Relaxed structures from a DFT study of these cases:
- an O vacancy near the interface of amorphous HfO2 on amorphous InGaZnO4
- an O vacancy with added H near the interface of amorphous HfO2 on amorphous InGaZnO4

They can include metastable forms and reference structures, such as a clean host or a free molecule. Learned potentials proposed many of the starting structures, and made any amorphous part.

A periodic cell (Ga20HHf40In20O159Zn20, charge +1), relaxed in HSE06:
260
Lattice="11 0 0 0 11 0 0 0 26.3517" pbc="T T T"
O 7.896 1.071 0.059
O 6.055 8.439 0.093
In 1.715 9.343 0.241
O 4.369 5.744 0.424
O 5.173 0.114 0.48
Ga 0.867 4.338 0.735
O 3.429 8.302 0.654
In 9.55 2.149 0.908
O 10.398 5.617 0.887
Zn 5.191 2.047 1.002
O 0.202 7.984 1.117
O 7.674 9.801 1.509
O 7.195 5.432 1.65
Zn 6.97 7.495 1.556
In 9.702 9.529 1.849
In 4.821 9.585 1.807
O 0.722 10.319 1.846
In 1.863 1.06 1.923
Zn 7.246 0.605 2.043
O 0.76 2.871 2.03
O 1.853 5.386 1.976
O 3.625 2.17 2.221
Ga 9.002 5.514 2.219
In 3.625 6.628 2.179
O 8.772 7.451 2.292
O 6.588 2.436 2.357
Ga 0.648 6.773 2.458
O 9.216 0.937 2.705
O 9.234 3.685 2.662
O 5.35 7.759 2.741
Zn 6.169 4.24 2.824
O 3.176 10.463 2.808
Zn 2.92 3.802 2.909
O 1.977 7.839 3.109
O 5.84 10.855 3.387
O 4.51 4.902 3.452
O 10.464 5.95 3.636
Ga 1.605 9.626 3.554
Zn 4.213 0.932 3.712
Zn 8.104 2.453 3.801
In 0.083 3.862 3.849
O 10.297 9.288 3.901
O 1.167 0.627 4.108
O 7.66 5.956 4.501
In 9.097 7.596 4.48
In 10.156 0.345 4.61
O 1.989 4.076 4.61
In 5.803 7.147 4.685
Ga 6.813 10.36 4.839
O 3.707 6.852 4.914
O 7.254 8.627 4.951
O 6.787 3.218 5.07
O 8.16 0.633 5.259
O 3.708 1.675 5.411
O 10.238 2.765 5.353
O 2.077 9.457 5.392
In 3.669 4.856 5.524
Ga 7.28 4.775 5.863
In 1.981 0.577 6.086
Zn 5.408 2.124 6.058
Ga 2.985 8.031 6.069
O 5.94 0.053 6.322
O 5.668 5.613 6.287
O 9.755 7.541 6.467
O 10.911 10.652 6.488
O 4.7 8.46 6.755
Zn 0.307 8.715 6.787
Ga 7.701 0.937 7.094
Ga 10.606 3.015 7.126
O 1.755 7.375 7.255
O 8.328 4.908 7.402
Ga 4.813 10.14 7.465
O 0.955 1.776 7.631
O 3.32 4.587 7.551
O 6.424 2.196 7.713
Zn 5.511 6.952 7.701
O 3.068 10.677 7.721
O 9.127 2.106 7.819
Ga 8.909 6.658 7.796
Zn 1.718 5.612 7.998
O 8.402 10.537 8.074
O 0.181 4.389 8.257
In 10.349 0.291 8.422
O 7.318 7.364 8.468
In 7.705 3.433 8.912
O 0.516 9.432 8.859
O 5.672 10.417 9.037
Zn 1.986 2.228 9.148
O 10.151 6.686 9.22
Ga 4.182 4.527 9.258
O 4.624 6.465 9.309
In 7.477 9.255 9.341
Ga 2.283 9.946 9.252
Zn 5.438 1.391 9.438
O 3.87 2.659 9.519
Ga 10.44 4.972 9.891
O 6.022 4.398 9.977
O 3.556 8.87 10.002
O 2.493 5.388 10.131
Ga 10.824 8.214 10.107
O 2.073 0.384 10.322
O 7.099 1.961 10.32
O 10.035 0.798 10.391
O 9.064 3.907 10.45
In 6.326 6.533 10.633
Ga 3.175 7.122 10.584
O 9.187 8.88 10.634
O 1.391 2.723 10.951
O 6.351 8.71 10.993
O 1.349 7.877 11.102
Ga 4.838 9.826 11.065
O 4.988 0.644 11.293
H 7.887 6.16 11.298
In 8.291 0.745 11.407
Zn 0.57 0.565 11.562
In 3.326 1.778 11.551
O 0.077 5.088 11.615
Zn 6.651 3.328 11.716
Ga 1.801 4.36 11.673
O 4.521 6.709 11.922
O 3.545 3.844 12.208
In 9.853 3.334 12.399
O 0.046 9.855 12.589
In 8.845 8.647 12.682
O 4.247 9.398 12.778
O 7.946 2.247 12.895
Ga 4.459 5.205 12.936
Ga 1.057 8.306 12.971
O 7.944 10.554 13.019
O 10.783 1.624 13.143
O 6.199 4.544 13.177
O 2.587 0.98 13.323
O 10.425 7.409 13.378
Zn 5.611 8.272 13.418
O 2.033 6.684 13.462
O 7.343 7.565 13.504
O 1.181 3.957 13.575
Zn 7.796 5.771 13.79
O 9.435 4.658 13.954
Zn 10.395 10.85 14.042
Zn 3.322 10.329 14.144
Hf 0.276 5.723 14.189
Hf 1.446 2.159 14.459
Hf 7.426 1.004 14.635
O 1.861 8.878 14.696
O 4.262 5.501 14.758
O 5.659 2.273 15.091
Hf 3.034 7.171 15.256
O 4.807 8.189 15.261
Hf 5.69 4.244 15.432
O 8.99 10.935 15.372
O 0.701 0.359 15.521
O 8.442 2.394 15.73
O 7.369 5.223 15.679
O 6.113 10.854 15.727
O 2.884 2.62 15.842
O 1.677 5.703 15.84
O 0.099 2.823 15.911
O 10.23 6.022 15.934
O 3.383 10.72 16.053
Hf 9.21 4.285 16.223
Hf 4.539 1.262 16.542
Hf 10.013 1.195 16.595
Hf 1.341 9.756 16.72
Hf 5.857 9.051 16.769
O 7.555 8.112 16.879
O 2.452 7.902 17.109
O 10.845 8.277 17.131
O 5.422 4.299 17.359
Hf 1.786 3.363 17.488
Hf 0.632 6.432 17.472
O 10.907 4.345 17.66
O 10.498 10.621 17.798
O 5.131 7.42 17.899
O 5.863 1.482 18.045
O 8.33 4.628 17.966
Hf 9.063 8.78 18.122
Hf 6.753 6.108 18.187
O 9.346 1.992 18.31
O 3.487 2.295 18.258
O 2.271 10.285 18.349
O 5.118 9.934 18.512
O 1.046 1.984 18.639
O 2.123 5.162 18.556
O 7.982 10.421 18.558
Hf 3.569 8.518 19.02
Hf 5.229 3.215 19.172
O 8.144 7.21 19.182
Hf 9.853 3.78 19.32
O 10.602 6.139 19.322
Hf 9.691 0.41 19.652
Hf 2.571 0.854 19.692
O 5.859 5.295 19.719
O 1.676 7.777 19.657
Hf 6.329 0.261 19.752
O 10.001 9.006 19.954
O 6.849 2.51 20.181
O 4.567 1.286 20.368
Hf 1.393 5.779 20.384
O 8.644 4.779 20.535
O 0.549 0.18 20.61
O 3.014 9.929 20.604
O 0.439 4.045 20.727
O 4.271 7.598 20.652
O 9.733 2.196 20.753
O 4.18 3.84 20.801
O 8.121 0.179 20.92
Hf 9.266 6.684 20.912
Hf 0.812 9.133 21.025
O 2.284 2.012 21.384
O 6 9.931 21.433
Hf 4.672 5.731 21.613
Hf 7.527 3.567 21.749
O 0.172 7.044 21.734
Hf 0.398 2.241 21.885
O 7.927 7.832 21.854
O 2.551 5.947 21.991
Hf 4.133 2.344 22.331
O 6.514 5.225 22.294
Hf 4.196 9.239 22.255
Hf 7.915 9.781 22.384
O 2.09 8.7 22.588
O 10.082 9.568 22.563
O 4.048 0.238 22.841
O 6.167 2.441 22.889
O 8.96 5.64 22.852
O 5.092 7.403 23.085
O 8.72 2.903 23.24
O 4.149 4.297 23.218
O 0.613 0.824 23.457
O 0.406 3.397 23.534
Hf 1.537 6.984 23.453
Hf 7.26 6.738 23.561
O 8.515 0.124 24.01
O 7.265 8.776 24.101
O 3.256 2.121 24.298
Hf 9.697 4.424 24.339
Hf 10.404 10.423 24.368
O 3.969 9.281 24.492
O 6.122 0.324 24.587
Hf 7.328 1.994 24.569
O 0.101 6.03 24.584
O 2.957 6.358 24.693
Hf 4.124 0.25 24.872
O 5.897 5.874 24.884
O 0.626 8.64 24.885
Hf 1.201 2.068 25.012
Hf 3.983 4.374 25.182
O 8.506 6.359 25.246
Hf 4.583 7.441 25.309
O 8.233 3.613 25.577
O 5.545 3.104 25.751
Hf 7.29 10.034 25.776
O 10.793 0.809 25.921
O 10.732 3.34 25.948
Hf 10.166 7.278 25.853
O 9.312 9.248 25.878
O 2.249 3.694 26.016
O 2.375 0.392 26.119
Zn 6.842 4.813 26.211

A periodic cell (Ga20HHf40In20O159Zn20, charge +2, net moment 1 μB), relaxed in HSE06:
260
Lattice="11 0 0 0 11 0 0 0 26.3517" pbc="T T T"
O 7.844 1.025 0.042
O 6.022 8.402 0.094
In 1.716 9.344 0.239
O 5.157 0.094 0.452
O 4.309 5.716 0.477
Ga 0.922 4.371 0.732
O 3.404 8.258 0.702
In 9.461 2.19 0.851
O 10.428 5.647 0.929
Zn 5.216 2.035 0.996
O 0.181 8.032 1.096
O 7.645 9.77 1.511
Zn 6.994 7.538 1.586
O 7.186 5.437 1.687
In 4.809 9.59 1.801
In 9.7 9.601 1.838
O 0.725 10.359 1.817
In 1.877 1.081 1.926
O 1.935 5.494 1.893
Zn 7.248 0.592 2.037
O 0.915 2.976 2.088
O 3.665 2.154 2.215
O 6.649 2.454 2.301
Ga 9 5.522 2.264
O 8.8 7.463 2.298
Ga 0.614 6.777 2.395
In 3.584 6.725 2.487
O 9.236 0.912 2.644
O 9.262 3.676 2.657
O 5.381 7.796 2.78
O 3.162 10.448 2.812
Zn 2.898 3.786 2.887
Zn 6.173 4.221 2.885
O 1.874 7.864 3.167
O 4.488 4.885 3.439
O 5.838 10.879 3.371
O 10.475 5.953 3.633
Ga 1.538 9.663 3.566
Zn 4.194 0.919 3.721
Zn 8.109 2.46 3.789
In 0.099 3.886 3.872
O 10.335 9.343 3.887
O 1.174 0.656 4.1
O 7.698 6.013 4.52
In 9.158 7.635 4.481
In 10.165 0.4 4.615
O 2.004 4.159 4.602
In 5.875 7.243 4.748
O 3.739 6.891 4.831
Ga 6.836 10.419 4.817
O 7.333 8.705 4.94
O 6.75 3.292 5.002
O 8.16 0.72 5.226
O 3.705 1.694 5.407
O 10.262 2.761 5.356
O 2.084 9.485 5.392
In 3.703 4.877 5.513
Ga 7.29 4.811 5.856
Zn 5.406 2.154 6.048
Ga 3 8.05 6.022
In 1.989 0.59 6.095
O 5.952 0.085 6.3
O 5.678 5.668 6.267
O 9.795 7.555 6.466
O 10.918 10.671 6.479
O 4.741 8.464 6.687
Zn 0.342 8.73 6.794
Ga 7.714 0.967 7.09
Ga 10.623 3.023 7.135
O 1.801 7.369 7.217
O 8.336 4.921 7.392
Ga 4.835 10.146 7.435
O 3.361 4.606 7.538
O 0.97 1.783 7.634
O 6.44 2.236 7.682
Zn 5.516 6.969 7.721
O 3.09 10.665 7.709
O 9.14 2.121 7.819
Ga 8.93 6.671 7.786
Zn 1.744 5.612 7.984
O 8.412 10.55 8.042
O 0.201 4.401 8.253
In 10.358 0.295 8.42
O 7.336 7.385 8.438
O 0.539 9.429 8.843
In 7.714 3.451 8.915
O 5.691 10.425 9.004
Zn 1.995 2.227 9.157
O 10.167 6.691 9.213
Ga 2.306 9.949 9.247
Ga 4.196 4.529 9.262
O 4.638 6.473 9.316
In 7.491 9.268 9.322
Zn 5.444 1.39 9.428
O 3.881 2.661 9.512
Ga 10.457 4.981 9.891
O 6.032 4.404 9.986
O 3.573 8.871 10.005
O 2.508 5.387 10.126
Ga 10.838 8.22 10.1
O 2.08 0.384 10.316
O 7.106 1.96 10.303
O 10.041 0.793 10.387
O 9.08 3.912 10.444
In 6.335 6.545 10.648
Ga 3.182 7.123 10.588
O 9.199 8.889 10.618
O 1.399 2.719 10.957
O 6.369 8.723 10.979
O 1.359 7.875 11.101
Ga 4.848 9.821 11.078
O 4.996 0.639 11.281
H 7.909 6.174 11.276
In 8.293 0.744 11.401
Zn 0.575 0.555 11.561
In 3.335 1.773 11.554
O 0.089 5.088 11.617
Zn 6.653 3.324 11.714
Ga 1.81 4.357 11.673
O 4.528 6.711 11.928
O 3.555 3.84 12.205
In 9.858 3.329 12.393
O 0.052 9.847 12.589
In 8.847 8.639 12.664
O 4.263 9.396 12.79
O 7.943 2.243 12.89
Ga 4.465 5.202 12.935
Ga 1.055 8.296 12.972
O 7.961 10.551 13.018
O 10.781 1.615 13.142
O 6.206 4.542 13.182
O 2.59 0.97 13.322
O 10.423 7.399 13.375
Zn 5.615 8.267 13.438
O 2.033 6.675 13.466
O 7.346 7.557 13.493
O 1.184 3.947 13.576
Zn 7.805 5.768 13.797
O 9.436 4.646 13.956
Zn 10.382 10.841 14.037
Zn 3.315 10.318 14.146
Hf 0.274 5.712 14.187
Hf 1.441 2.147 14.452
Hf 7.428 0.994 14.633
O 1.859 8.863 14.704
O 4.262 5.49 14.759
O 5.661 2.264 15.09
Hf 3.031 7.153 15.261
O 4.805 8.173 15.274
Hf 5.695 4.236 15.424
O 8.987 10.925 15.379
O 0.693 0.343 15.524
O 8.444 2.385 15.733
O 7.372 5.217 15.686
O 6.112 10.84 15.728
O 2.881 2.606 15.838
O 1.675 5.684 15.846
O 0.103 2.812 15.916
O 10.229 6.008 15.937
O 3.38 10.704 16.058
Hf 9.207 4.274 16.228
Hf 4.533 1.249 16.531
Hf 10.013 1.184 16.6
Hf 1.329 9.735 16.713
Hf 5.849 9.043 16.776
O 7.537 8.073 16.904
O 2.442 7.881 17.116
O 10.836 8.261 17.14
O 5.426 4.305 17.358
Hf 1.777 3.348 17.479
Hf 0.626 6.414 17.475
O 10.896 4.329 17.67
O 10.479 10.603 17.81
O 5.114 7.412 17.914
O 5.856 1.468 18.041
O 8.325 4.624 17.98
Hf 9.057 8.761 18.131
Hf 6.751 6.11 18.18
O 9.339 1.984 18.317
O 3.482 2.281 18.251
O 2.26 10.254 18.35
O 5.103 9.922 18.52
O 1.042 1.952 18.62
O 2.112 5.145 18.562
O 7.966 10.399 18.562
Hf 3.553 8.501 19.015
Hf 5.229 3.208 19.146
O 8.134 7.198 19.201
Hf 9.833 3.779 19.329
O 10.591 6.116 19.338
Hf 6.315 0.242 19.743
Hf 9.671 0.404 19.651
Hf 2.553 0.836 19.667
O 5.866 5.294 19.733
O 1.67 7.755 19.671
O 9.987 8.959 19.971
O 6.836 2.503 20.177
O 4.553 1.265 20.363
Hf 1.381 5.754 20.388
O 0.526 0.165 20.61
O 8.641 4.777 20.572
O 2.991 9.912 20.61
O 0.432 4.018 20.734
O 4.27 7.599 20.671
O 9.712 2.184 20.765
O 4.162 3.831 20.76
O 8.102 0.159 20.92
Hf 9.255 6.69 20.925
Hf 0.804 9.114 21.028
O 2.268 1.993 21.364
O 5.979 9.919 21.445
Hf 4.666 5.716 21.574
Hf 7.498 3.56 21.747
O 0.163 7.021 21.754
Hf 0.385 2.214 21.877
O 7.89 7.803 21.888
O 2.548 5.94 21.995
Hf 4.174 9.225 22.244
Hf 4.122 2.305 22.273
O 6.481 5.212 22.341
Hf 7.894 9.771 22.389
O 2.077 8.676 22.598
O 10.059 9.555 22.568
O 4.004 0.222 22.835
O 6.141 2.414 22.875
O 8.935 5.652 22.899
O 4.13 4.274 23.148
O 5.078 7.379 23.135
O 8.674 2.916 23.254
O 0.619 0.816 23.463
O 0.376 3.381 23.536
Hf 1.521 6.963 23.458
Hf 7.226 6.728 23.583
O 8.496 0.117 23.995
O 7.251 8.753 24.113
O 3.284 2.155 24.288
Hf 9.705 4.403 24.337
Hf 10.389 10.421 24.363
O 6.101 0.285 24.549
O 3.922 9.28 24.511
Hf 7.294 1.961 24.558
O 0.068 6.034 24.598
O 2.937 6.314 24.734
Hf 4.107 0.26 24.86
O 0.608 8.638 24.887
Hf 1.185 2.069 25.024
O 5.791 5.809 25.012
Hf 4.007 4.27 25.074
O 8.446 6.323 25.306
Hf 4.516 7.469 25.305
O 8.285 3.537 25.635
O 5.572 3.059 25.712
Hf 7.256 10.012 25.775
O 10.743 0.844 25.904
Hf 10.133 7.287 25.866
O 9.286 9.252 25.871
O 10.769 3.367 25.983
O 2.278 3.691 25.997
O 2.353 0.41 26.096
Zn 6.973 4.825 26.227

A periodic cell (Ga20Hf40In20O160Zn20), relaxed in r2SCAN:
260
Lattice="11 0 0 0 11 0 0 0 26.3517" pbc="T T T"
O 7.889 1.051 0.008
O 6.078 8.421 0.041
In 1.735 9.355 0.221
O 5.215 0.104 0.41
O 4.396 5.727 0.41
O 3.446 8.288 0.638
Ga 0.878 4.393 0.708
In 9.507 2.202 0.863
O 10.375 5.619 0.864
Zn 5.224 2.035 0.963
O 0.218 7.993 1.114
Zn 6.997 7.505 1.524
O 7.632 9.791 1.5
O 7.2 5.438 1.636
In 4.883 9.583 1.769
O 0.74 10.336 1.82
In 1.873 1.103 1.858
In 9.7 9.584 1.856
Zn 7.272 0.598 2.043
O 0.804 2.924 2.005
O 1.854 5.443 1.96
O 3.666 2.209 2.168
Ga 9.005 5.52 2.216
In 3.649 6.63 2.184
O 6.646 2.429 2.294
O 8.785 7.457 2.265
Ga 0.661 6.827 2.493
O 9.263 0.899 2.628
O 9.231 3.675 2.649
O 3.228 10.543 2.646
O 5.385 7.752 2.711
Zn 6.187 4.212 2.772
Zn 2.909 3.818 2.859
O 1.995 7.893 3.13
O 4.54 4.864 3.404
O 5.831 10.873 3.356
Ga 1.748 9.707 3.511
O 10.472 5.96 3.636
Zn 4.222 0.976 3.685
Zn 8.128 2.411 3.801
In 0.081 3.856 3.82
O 10.255 9.276 3.913
O 1.227 0.614 4.07
O 7.686 5.881 4.469
In 9.082 7.579 4.489
In 10.2 0.339 4.594
O 1.984 4.085 4.577
In 5.812 7.058 4.657
O 3.722 6.796 4.832
Ga 6.778 10.301 4.801
O 7.218 8.569 4.924
O 6.829 3.13 5.086
O 8.139 0.582 5.154
O 2.561 9.618 5.22
O 10.271 2.65 5.276
O 3.746 1.775 5.385
In 3.708 4.769 5.49
Ga 7.298 4.708 5.848
Ga 3.023 8.029 5.958
In 2.08 0.532 6.087
Zn 5.451 2.039 6.107
O 5.658 5.51 6.235
O 5.888 10.921 6.309
O 0.027 10.589 6.438
O 9.625 7.486 6.52
Zn 0.132 8.693 6.81
O 1.592 7.427 6.907
O 4.663 8.225 6.931
Ga 7.754 0.81 7.012
Ga 10.69 2.914 7.055
O 8.241 4.921 7.449
O 3.134 4.822 7.5
Ga 4.801 9.977 7.484
O 1.029 1.718 7.599
Zn 1.408 5.698 7.553
O 6.512 2.049 7.73
O 9.187 1.983 7.676
Zn 5.535 6.701 7.797
O 8.486 10.329 7.811
O 3.056 10.537 7.759
Ga 8.791 6.677 7.914
O 0.15 4.388 8.078
In 10.366 0.197 8.415
O 7.251 7.427 8.671
In 7.928 3.326 8.845
O 0.544 9.31 8.828
O 5.538 10.36 9.098
Zn 1.99 1.997 9.192
Ga 3.775 4.515 9.228
O 10.193 6.587 9.191
O 5.354 5.47 9.299
Ga 2.318 9.783 9.313
Zn 5.457 1.418 9.439
O 3.84 2.662 9.428
In 7.508 9.483 9.447
Ga 10.526 4.882 9.864
Ga 10.78 8.145 10.078
O 3.554 8.62 10.111
O 9.571 3.37 10.15
O 2.456 5.493 10.241
O 2.141 0.264 10.363
O 9.96 0.643 10.359
O 6.767 2.593 10.357
O 9.179 8.754 10.604
In 6.259 6.699 10.699
O 1.442 2.623 10.964
Ga 4.813 9.779 11.081
In 7.933 0.73 11.195
Ga 2.861 7.138 11.173
O 1.198 7.99 11.206
O 6.387 8.732 11.179
O 5.069 0.613 11.32
O 8.184 5.032 11.304
Zn 0.5 0.622 11.515
In 3.393 1.747 11.6
Ga 1.779 4.266 11.722
O 0.077 5.068 11.652
Zn 6.794 3.608 11.944
O 7.78 6.292 12.014
O 4.509 6.658 11.958
O 3.589 3.837 12.074
In 9.643 3.368 12.33
In 8.601 8.475 12.538
O 0.117 10.021 12.653
O 4.176 9.367 12.814
O 7.854 2.178 12.865
Ga 4.362 5.169 13.011
O 8.04 10.598 13.033
Ga 0.906 8.439 13.067
O 10.707 1.708 13.156
O 2.101 6.757 13.272
O 2.606 1.03 13.388
O 6.009 4.466 13.364
O 10.346 7.452 13.445
O 1.348 3.972 13.614
Zn 5.603 8.476 13.664
Zn 9.947 10.931 13.8
O 7.345 7.988 14.03
O 9.642 4.464 14.107
Hf 0.226 5.71 14.084
Zn 3.253 10.355 14.143
Hf 1.312 2.129 14.438
Hf 7.303 0.991 14.597
O 1.827 8.861 14.717
O 4.165 5.494 14.847
O 5.581 2.279 15.145
Zn 8.328 6.957 15.242
Hf 3.039 7.206 15.234
Hf 5.726 4.282 15.398
O 4.76 8.238 15.44
O 8.794 10.896 15.437
O 0.522 0.304 15.564
O 8.338 2.389 15.712
O 1.52 5.84 15.722
O 5.945 10.829 15.685
O 7.378 5.277 15.794
O 2.765 2.572 15.892
O 10.043 6.146 15.901
O 0.033 2.758 15.982
O 3.204 10.741 16.05
Hf 9.231 4.212 16.182
Hf 4.44 1.248 16.535
Hf 9.87 1.137 16.567
Hf 1.331 9.775 16.647
O 7.628 7.883 16.853
Hf 5.984 9.136 16.941
O 2.434 7.868 17.12
O 10.789 8.331 17.143
O 5.399 4.339 17.389
Hf 0.603 6.491 17.44
Hf 1.706 3.304 17.506
O 10.895 4.424 17.574
O 10.17 10.634 17.921
O 5.829 1.518 18.007
O 8.356 4.632 17.997
O 5.209 7.518 18.012
Hf 6.766 6.051 18.16
Hf 9.01 8.757 18.204
O 9.317 2.089 18.301
O 3.415 2.266 18.291
O 7.432 10.055 18.287
O 4.848 10.079 18.445
O 2.07 10.3 18.377
O 2.111 5.156 18.496
O 0.929 1.986 18.754
Hf 3.536 8.524 18.991
Hf 5.196 3.238 19.146
O 8.114 7.171 19.216
Hf 9.854 3.896 19.294
O 10.607 6.116 19.315
O 1.659 7.775 19.639
Hf 6.27 0.277 19.664
Hf 9.839 0.623 19.679
Hf 2.557 0.833 19.711
O 5.868 5.276 19.747
O 9.994 8.821 19.997
O 6.829 2.497 20.151
Hf 1.445 5.791 20.349
O 4.548 1.286 20.369
O 8.18 0.067 20.634
O 8.664 4.833 20.572
O 4.263 7.618 20.645
O 2.992 9.924 20.595
O 0.552 0.188 20.668
O 0.478 4.088 20.724
O 9.689 2.324 20.82
O 4.133 3.859 20.776
Hf 9.293 6.755 20.92
Hf 0.81 9.115 21.032
O 2.278 2.023 21.393
O 6.004 9.989 21.407
Hf 4.704 5.739 21.586
Hf 7.539 3.567 21.699
O 0.216 7.043 21.741
O 7.888 7.872 21.821
Hf 0.414 2.353 21.909
O 2.581 5.958 21.979
Hf 4.198 9.241 22.238
Hf 4.138 2.36 22.306
O 6.549 5.23 22.294
Hf 7.919 9.816 22.314
O 10.095 9.582 22.531
O 2.104 8.706 22.591
O 4.024 0.241 22.814
O 6.175 2.434 22.842
O 9.01 5.756 22.88
O 5.112 7.424 23.072
O 4.184 4.311 23.195
O 8.702 2.996 23.26
O 0.604 0.882 23.446
Hf 1.545 6.981 23.444
O 0.432 3.485 23.538
Hf 7.275 6.771 23.547
O 8.535 0.19 23.91
O 7.309 8.822 24.055
O 3.276 2.155 24.278
Hf 10.396 10.464 24.342
Hf 9.692 4.484 24.369
O 6.132 0.332 24.513
O 3.973 9.287 24.485
Hf 7.313 2.026 24.553
O 0.117 6.063 24.62
O 2.969 6.339 24.677
Hf 4.134 0.264 24.837
O 5.91 5.872 24.857
O 0.619 8.67 24.868
Hf 1.212 2.089 25.012
Hf 4.008 4.364 25.162
O 8.493 6.366 25.271
Hf 4.583 7.431 25.294
O 8.266 3.606 25.643
O 5.587 3.081 25.696
Hf 7.271 10.053 25.746
O 10.793 0.836 25.908
O 10.759 3.366 25.925
Hf 10.159 7.32 25.866
O 9.303 9.296 25.866
O 2.271 3.715 26.011
O 2.381 0.427 26.072
Zn 6.867 4.852 26.194
